Relaxed surfaces of Mg3BeCu2 (Fd-3m)

Miller indices refer to the conventional cell with roughly a = 11.3 Å. A slab's termination, or an adsorbate's site, needn't be the most stable one. Unless it was free, the lattice is the bulk crystal's, which may come from another functional.

A (111) slab (8 Be, 16 Cu and 24 Mg atoms), relaxed in r2SCAN with the first 24 atoms held:
48
Lattice="8.0064 0 0 -4.0032 6.9338 0 0 0 26.9039" pbc="T T F"
Be -2.002 5.778 6.384
Mg 2.002 1.507 6.501
Mg 0.304 4.447 6.501
Mg 3.699 4.447 6.501
Cu -2.002 4.255 7.913
Cu -3.321 6.54 7.913
Cu -0.682 6.54 7.913
Mg -0.437 2.059 8.043
Mg 4.441 2.059 8.043
Mg 2.002 6.283 8.043
Cu 2.002 3.467 8.391
Be 2.002 1.157 9.22
Be 0.001 4.622 9.22
Be 4.002 4.622 9.22
Cu -2.002 5.778 9.917
Mg 4.403 0.231 10.322
Mg 7.606 0.231 10.322
Mg 6.005 3.005 10.322
Cu 0.731 2.734 10.514
Cu 3.272 2.734 10.514
Cu 2.002 4.934 10.514
Mg 2.002 0.694 11.957
Mg -0.4 4.853 11.957
Mg 4.403 4.853 11.957
Be 2.002 3.467 12.442
Mg -0.409 2.075 12.901
Mg 4.412 2.075 12.901
Mg 2.002 6.25 12.901
Cu 2.002 2.006 14.376
Cu 0.736 4.198 14.376
Cu 3.267 4.198 14.376
Mg -2.002 3.946 14.515
Mg -3.588 6.694 14.515
Mg -0.415 6.694 14.515
Cu 6.005 1.156 14.886
Be -0.004 2.309 15.636
Be 4.007 2.309 15.636
Be 2.002 5.783 15.636
Cu 2.002 3.467 16.498
Mg 2.002 0.649 16.841
Mg -0.439 4.876 16.841
Mg 4.442 4.876 16.841
Cu 4.732 0.421 16.895
Cu 7.278 0.421 16.895
Cu 6.005 2.626 16.895
Mg 0.222 2.44 18.334
Mg 3.781 2.44 18.334
Mg 2.002 5.521 18.334

A (111) slab (8 Be, 16 Cu and 24 Mg atoms), relaxed in r2SCAN with the first 24 atoms held:
48
Lattice="8.0064 0 0 -4.0032 6.9338 0 0 0 26.9039" pbc="T T F"
Mg 0.235 2.447 6.023
Mg 3.768 2.447 6.023
Mg 2.002 5.507 6.023
Cu 4.729 0.419 7.443
Cu 7.281 0.419 7.443
Cu 6.005 2.629 7.443
Mg 2.002 0.652 7.523
Mg -0.436 4.874 7.523
Mg 4.44 4.874 7.523
Cu 2.002 3.467 7.898
Be 0 2.312 8.726
Be 4.003 2.312 8.726
Be 2.002 5.778 8.726
Cu 6.005 1.156 9.427
Mg -2.002 3.929 9.832
Mg -3.603 6.703 9.832
Mg -0.4 6.703 9.832
Cu 2.002 2 10.024
Cu 0.731 4.2 10.024
Cu 3.272 4.2 10.024
Mg -0.4 2.08 11.466
Mg 4.403 2.08 11.466
Mg 2.002 6.24 11.466
Be 2.002 3.467 11.957
Mg 2.002 0.677 12.424
Mg -0.414 4.862 12.424
Mg 4.417 4.862 12.424
Cu 0.738 2.738 13.87
Cu 3.265 2.738 13.87
Cu 2.002 4.925 13.87
Mg 4.419 0.24 14.026
Mg 7.591 0.24 14.026
Mg 6.005 2.987 14.026
Cu -2.002 5.778 14.463
Be 2.002 1.155 15.153
Be 0 4.623 15.153
Be 4.004 4.623 15.153
Cu 2.002 3.467 15.996
Mg -0.438 2.058 16.325
Mg 4.442 2.058 16.325
Mg 2.002 6.284 16.325
Cu -2.002 4.251 16.452
Cu -3.324 6.542 16.452
Cu -0.679 6.542 16.452
Mg 2.002 1.501 17.871
Mg 0.299 4.45 17.871
Mg 3.704 4.45 17.871
Be -2.002 5.778 17.978

A (111) slab with Cl added as an adsorbate (8 Be, 1 Cl, 16 Cu and 24 Mg atoms), relaxed in r2SCAN with the first 24 atoms held:
49
Lattice="8.0064 0 0 -4.0032 6.9338 0 0 0 26.9039" pbc="T T F"
Mg 0.235 2.447 6.023
Mg 3.768 2.447 6.023
Mg 2.002 5.507 6.023
Cu 4.729 0.419 7.443
Cu 7.281 0.419 7.443
Cu 6.005 2.629 7.443
Mg 2.002 0.652 7.523
Mg -0.436 4.874 7.523
Mg 4.44 4.874 7.523
Cu 2.002 3.467 7.898
Be 0 2.312 8.726
Be 4.003 2.312 8.726
Be 2.002 5.778 8.726
Cu 6.005 1.156 9.427
Mg -2.002 3.929 9.832
Mg -3.603 6.703 9.832
Mg -0.4 6.703 9.832
Cu 2.002 2 10.024
Cu 0.731 4.2 10.024
Cu 3.272 4.2 10.024
Mg -0.4 2.08 11.466
Mg 4.403 2.08 11.466
Mg 2.002 6.24 11.466
Be 2.002 3.467 11.957
Mg 2.002 0.678 12.446
Mg -0.413 4.861 12.446
Mg 4.417 4.861 12.446
Cu 0.738 2.737 13.863
Cu 3.265 2.737 13.863
Cu 2.002 4.926 13.863
Mg 4.416 0.238 14.059
Mg 7.594 0.238 14.059
Mg 6.005 2.99 14.059
Cu -2.002 5.778 14.538
Be 2.002 1.166 15.215
Be 0.009 4.617 15.215
Be 3.994 4.617 15.215
Cu 2.002 3.467 15.976
Mg -0.424 2.066 16.337
Mg 4.427 2.066 16.337
Mg 2.002 6.268 16.337
Cu -2.002 4.247 16.538
Cu -3.328 6.544 16.538
Cu -0.676 6.544 16.538
Mg 2.002 1.526 17.97
Mg 0.321 4.437 17.97
Mg 3.682 4.437 17.97
Be -2.002 5.778 18.058
Cl 2.002 3.467 19.706

A (111) slab with Cl added as an adsorbate (8 Be, 1 Cl, 16 Cu and 24 Mg atoms), relaxed in r2SCAN with the first 24 atoms held:
49
Lattice="8.0064 0 0 -4.0032 6.9338 0 0 0 26.9039" pbc="T T F"
Be -2.002 5.778 6.384
Mg 2.002 1.507 6.501
Mg 0.304 4.447 6.501
Mg 3.699 4.447 6.501
Cu -2.002 4.255 7.913
Cu -3.321 6.54 7.913
Cu -0.682 6.54 7.913
Mg -0.437 2.059 8.043
Mg 4.441 2.059 8.043
Mg 2.002 6.283 8.043
Cu 2.002 3.467 8.391
Be 2.002 1.157 9.22
Be 0.001 4.622 9.22
Be 4.002 4.622 9.22
Cu -2.002 5.778 9.917
Mg 4.403 0.231 10.322
Mg 7.606 0.231 10.322
Mg 6.005 3.005 10.322
Cu 0.731 2.734 10.514
Cu 3.272 2.734 10.514
Cu 2.002 4.934 10.514
Mg 2.002 0.694 11.957
Mg -0.4 4.853 11.957
Mg 4.403 4.853 11.957
Be 2.002 3.471 12.445
Mg -0.409 2.078 12.93
Mg 4.412 2.078 12.93
Mg 2.002 6.258 12.909
Cu 2.002 2.006 14.376
Cu 0.739 4.192 14.39
Cu 3.264 4.192 14.39
Mg -3.596 6.679 14.527
Mg -0.407 6.679 14.527
Mg -2.002 3.937 14.578
Cu 6.005 1.165 14.917
Be 2.002 5.779 15.643
Be 0.025 2.316 15.723
Be 3.978 2.316 15.723
Cu 2.002 3.475 16.518
Mg 2.002 0.633 16.794
Cu 4.72 0.432 16.911
Cu 7.29 0.432 16.911
Mg -0.418 4.847 16.905
Mg 4.421 4.847 16.905
Cu 6.005 2.597 16.991
Mg 2.002 5.611 18.352
Mg 0.281 2.382 18.483
Mg 3.722 2.382 18.483
Cl 2.002 2.108 20.213

A (111) slab with Cl added as an adsorbate (8 Be, 1 Cl, 16 Cu and 24 Mg atoms), relaxed in r2SCAN with the first 24 atoms held:
49
Lattice="8.0064 0 0 -4.0032 6.9338 0 0 0 26.9039" pbc="T T F"
Be -2.002 5.778 6.384
Mg 2.002 1.507 6.501
Mg 0.304 4.447 6.501
Mg 3.699 4.447 6.501
Cu -2.002 4.255 7.913
Cu -3.321 6.54 7.913
Cu -0.682 6.54 7.913
Mg -0.437 2.059 8.043
Mg 4.441 2.059 8.043
Mg 2.002 6.283 8.043
Cu 2.002 3.467 8.391
Be 2.002 1.157 9.22
Be 0.001 4.622 9.22
Be 4.002 4.622 9.22
Cu -2.002 5.778 9.917
Mg 4.403 0.231 10.322
Mg 7.606 0.231 10.322
Mg 6.005 3.005 10.322
Cu 0.731 2.734 10.514
Cu 3.272 2.734 10.514
Cu 2.002 4.934 10.514
Mg 2.002 0.694 11.957
Mg -0.4 4.853 11.957
Mg 4.403 4.853 11.957
Be 2.002 3.467 12.441
Mg -0.41 2.074 12.932
Mg 4.414 2.074 12.932
Mg 2.002 6.252 12.932
Cu 2.002 2.002 14.365
Cu 0.733 4.199 14.365
Cu 3.27 4.199 14.365
Mg -2.002 3.937 14.554
Mg -3.596 6.699 14.554
Mg -0.407 6.699 14.554
Cu 6.005 1.156 14.962
Be 0.012 2.318 15.714
Be 3.991 2.318 15.715
Be 2.002 5.764 15.714
Cu 2.001 3.467 16.448
Mg 2.001 0.66 16.855
Mg -0.429 4.87 16.856
Mg 4.432 4.87 16.855
Cu 4.735 0.422 16.994
Cu 7.274 0.422 16.994
Cu 6.004 2.622 16.994
Mg 0.266 2.465 18.44
Mg 3.737 2.465 18.441
Mg 2.001 5.47 18.44
Cl 2.006 3.462 20.149

A (111) slab with Cl added as an adsorbate (8 Be, 1 Cl, 16 Cu and 24 Mg atoms), relaxed in r2SCAN with the first 24 atoms held:
49
Lattice="8.0064 0 0 -4.0032 6.9338 0 0 0 26.9039" pbc="T T F"
Mg 0.235 2.447 6.023
Mg 3.768 2.447 6.023
Mg 2.002 5.507 6.023
Cu 4.729 0.419 7.443
Cu 7.281 0.419 7.443
Cu 6.005 2.629 7.443
Mg 2.002 0.652 7.523
Mg -0.436 4.874 7.523
Mg 4.44 4.874 7.523
Cu 2.002 3.467 7.898
Be 0 2.312 8.726
Be 4.003 2.312 8.726
Be 2.002 5.778 8.726
Cu 6.005 1.156 9.427
Mg -2.002 3.929 9.832
Mg -3.603 6.703 9.832
Mg -0.4 6.703 9.832
Cu 2.002 2 10.024
Cu 0.731 4.2 10.024
Cu 3.272 4.2 10.024
Mg -0.4 2.08 11.466
Mg 4.403 2.08 11.466
Mg 2.002 6.24 11.466
Be 2.002 3.467 11.957
Mg 2.001 0.678 12.433
Mg -0.416 4.862 12.43
Mg 4.417 4.862 12.433
Cu 0.731 2.738 13.884
Cu 3.261 2.74 13.896
Cu 1.998 4.931 13.884
Mg 7.585 0.243 14.042
Mg 4.402 0.24 14.074
Mg 5.996 3.002 14.074
Cu -1.992 5.773 14.443
Be 1.997 1.142 15.182
Be -0.025 4.637 15.161
Be 4.013 4.633 15.182
Cu 1.991 3.473 15.992
Mg -0.458 2.056 16.361
Mg 4.438 2.06 16.397
Mg 1.993 6.302 16.361
Cu -3.298 6.526 16.44
Cu -2.019 4.31 16.529
Cu -0.74 6.527 16.529
Mg 1.972 1.53 17.918
Mg 0.315 4.44 17.871
Mg 3.664 4.462 17.918
Be -2.034 5.797 18.197
Cl -2.581 6.112 20.014

A (111) slab with OH added as an adsorbate (8 Be, 16 Cu, 1 H, 24 Mg and 1 O atoms), relaxed in r2SCAN with the first 24 atoms held:
50
Lattice="8.0064 0 0 -4.0032 6.9338 0 0 0 26.9039" pbc="T T F"
Mg 0.235 2.447 6.023
Mg 3.768 2.447 6.023
Mg 2.002 5.507 6.023
Cu 4.729 0.419 7.443
Cu 7.281 0.419 7.443
Cu 6.005 2.629 7.443
Mg 2.002 0.652 7.523
Mg -0.436 4.874 7.523
Mg 4.44 4.874 7.523
Cu 2.002 3.467 7.898
Be 0 2.312 8.726
Be 4.003 2.312 8.726
Be 2.002 5.778 8.726
Cu 6.005 1.156 9.427
Mg -2.002 3.929 9.832
Mg -3.603 6.703 9.832
Mg -0.4 6.703 9.832
Cu 2.002 2 10.024
Cu 0.731 4.2 10.024
Cu 3.272 4.2 10.024
Mg -0.4 2.08 11.466
Mg 4.403 2.08 11.466
Mg 2.002 6.24 11.466
Be 2.002 3.467 11.957
Mg 2.003 0.684 12.447
Mg -0.415 4.862 12.437
Mg 4.417 4.86 12.437
Cu 0.737 2.74 13.885
Cu 3.265 2.743 13.887
Cu 2 4.936 13.886
Mg 4.422 0.257 14.047
Mg 7.591 0.253 14.048
Mg 6.003 3.017 14.094
Cu -2.004 5.76 14.453
Be 2.004 1.158 15.235
Be -0.014 4.623 15.173
Be 4.017 4.627 15.177
Cu 2.001 3.474 15.992
Mg -0.445 2.073 16.371
Mg 4.44 2.079 16.377
Mg 2.002 6.318 16.356
Cu -3.292 6.538 16.446
Cu -0.703 6.537 16.434
Cu -2.001 4.364 16.629
Mg 0.34 4.463 17.885
Mg 3.663 4.477 17.892
Mg 1.98 1.593 17.998
Be -1.995 5.98 18.246
O 2.014 0.101 19.374
H 2.688 0.045 20.055

A (111) slab with OH added as an adsorbate (8 Be, 16 Cu, 1 H, 24 Mg and 1 O atoms), relaxed in r2SCAN with the first 24 atoms held:
50
Lattice="8.0064 0 0 -4.0032 6.9338 0 0 0 26.9039" pbc="T T F"
Mg 0.235 2.447 6.023
Mg 3.768 2.447 6.023
Mg 2.002 5.507 6.023
Cu 4.729 0.419 7.443
Cu 7.281 0.419 7.443
Cu 6.005 2.629 7.443
Mg 2.002 0.652 7.523
Mg -0.436 4.874 7.523
Mg 4.44 4.874 7.523
Cu 2.002 3.467 7.898
Be 0 2.312 8.726
Be 4.003 2.312 8.726
Be 2.002 5.778 8.726
Cu 6.005 1.156 9.427
Mg -2.002 3.929 9.832
Mg -3.603 6.703 9.832
Mg -0.4 6.703 9.832
Cu 2.002 2 10.024
Cu 0.731 4.2 10.024
Cu 3.272 4.2 10.024
Mg -0.4 2.08 11.466
Mg 4.403 2.08 11.466
Mg 2.002 6.24 11.466
Be 2.002 3.467 11.957
Mg 1.998 0.679 12.438
Mg -0.414 4.857 12.438
Mg 4.422 4.864 12.424
Cu 0.735 2.735 13.891
Cu 3.27 2.73 13.862
Cu 1.998 4.933 13.862
Mg 4.405 0.232 14.06
Mg 7.576 0.249 14.056
Mg 6.006 2.968 14.056
Cu -1.994 5.782 14.459
Be 4.004 4.622 15.117
Be 1.97 1.164 15.203
Be -0.008 4.59 15.202
Cu 2.028 3.481 15.947
Mg 4.4 2.055 16.364
Cu -2.031 4.255 16.424
Mg 1.979 6.249 16.364
Cu -3.334 6.513 16.424
Mg -0.459 2.045 16.469
Cu -0.708 6.524 16.505
Mg 1.943 1.504 17.948
Mg 0.273 4.396 17.947
Mg 3.698 4.446 17.869
Be -2.052 5.748 17.994
O 0.244 2.452 18.495
H -0.412 2.072 19.09

A (111) slab with OH added as an adsorbate (8 Be, 16 Cu, 1 H, 24 Mg and 1 O atoms), relaxed in r2SCAN with the first 24 atoms held:
50
Lattice="8.0064 0 0 -4.0032 6.9338 0 0 0 26.9039" pbc="T T F"
Mg 0.235 2.447 6.023
Mg 3.768 2.447 6.023
Mg 2.002 5.507 6.023
Cu 4.729 0.419 7.443
Cu 7.281 0.419 7.443
Cu 6.005 2.629 7.443
Mg 2.002 0.652 7.523
Mg -0.436 4.874 7.523
Mg 4.44 4.874 7.523
Cu 2.002 3.467 7.898
Be 0 2.312 8.726
Be 4.003 2.312 8.726
Be 2.002 5.778 8.726
Cu 6.005 1.156 9.427
Mg -2.002 3.929 9.832
Mg -3.603 6.703 9.832
Mg -0.4 6.703 9.832
Cu 2.002 2 10.024
Cu 0.731 4.2 10.024
Cu 3.272 4.2 10.024
Mg -0.4 2.08 11.466
Mg 4.403 2.08 11.466
Mg 2.002 6.24 11.466
Be 2.002 3.467 11.957
Mg 2.002 0.68 12.439
Mg -0.414 4.862 12.435
Mg 4.415 4.86 12.439
Cu 0.728 2.738 13.879
Cu 3.26 2.74 13.897
Cu 1.996 4.935 13.879
Mg 7.579 0.247 14.034
Mg 4.399 0.245 14.081
Mg 5.991 3.001 14.081
Cu -1.985 5.769 14.441
Be 2.001 1.152 15.201
Be -0.021 4.634 15.171
Be 4.006 4.625 15.201
Cu 1.988 3.475 15.983
Mg -0.462 2.06 16.356
Mg 4.419 2.071 16.423
Mg 1.988 6.304 16.356
Cu -3.302 6.529 16.401
Cu -2.023 4.315 16.537
Cu -0.746 6.528 16.537
Mg 0.331 4.431 17.877
Mg 1.929 1.512 17.952
Mg 3.658 4.507 17.952
Be -2.032 5.796 18.225
O -2.711 6.188 19.499
H -2.335 5.971 20.357
